Relaxed structures from a DFT study of the gas-phase ligand exchange IrCl(CO)3 + AlH3 → IrH(CO)3 + AlH2Cl

They can include metastable forms and fragments. Learned potentials proposed many of the starting structures.

A free molecule (3 C, 1 Cl, 1 Ir and 3 O atoms, singlet), relaxed in ωB97X-D3(BJ):
8
pbc="F F F"
Ir 0.034 0.222 -0.102
C -0.22 -1.46 0.66
O -0.377 -2.491 1.13
C 1.964 0.165 0.182
O 3.084 0.169 0.33
C -1.87 0.452 -0.464
O -2.965 0.62 -0.688
Cl 0.351 2.323 -1.048

A free molecule (3 C, 1 H, 1 Ir and 3 O atoms, singlet), relaxed in ωB97X-D3(BJ):
8
pbc="F F F"
Ir 0.228 0.07 -0.04
C 0.381 -0.604 -1.842
O 0.535 -0.976 -2.904
C -1.591 -0.495 0.282
O -2.664 -0.829 0.472
C 0.54 0.891 1.679
O 0.787 1.391 2.668
H 1.784 0.552 -0.315

The products' complex (1 Al, 3 C, 1 Cl, 3 H, 1 Ir and 3 O atoms, singlet), relaxed in ωB97X-D3(BJ):
12
pbc="F F F"
Ir -0.479 0.087 -0.082
C -1.514 1.663 -0.534
O -2.105 2.595 -0.801
C -0.974 0.156 1.792
O -1.256 0.154 2.896
C -1.078 -0.89 -1.64
O -1.427 -1.503 -2.537
Cl 2.855 -0.297 1.956
Al 1.949 -0.454 0.065
H 0.986 0.989 -0.37
H 0.274 -1.346 0.334
H 2.768 -1.153 -1.078

The reactants' complex (1 Al, 3 C, 1 Cl, 3 H, 1 Ir and 3 O atoms, singlet), relaxed in ωB97X-D3(BJ):
12
pbc="F F F"
Ir 0.11 0.637 0.742
C -0.362 -0.999 1.548
O -0.646 -1.961 2.085
C 2.028 0.218 0.758
O 3.134 0.007 0.739
C -1.759 1.186 0.503
O -2.819 1.531 0.34
Cl 0.696 2.729 -0.049
Al -0.082 -0.745 -1.524
H -0.436 -2.214 -0.999
H 1.421 -0.496 -2.001
H -1.284 0.107 -2.141
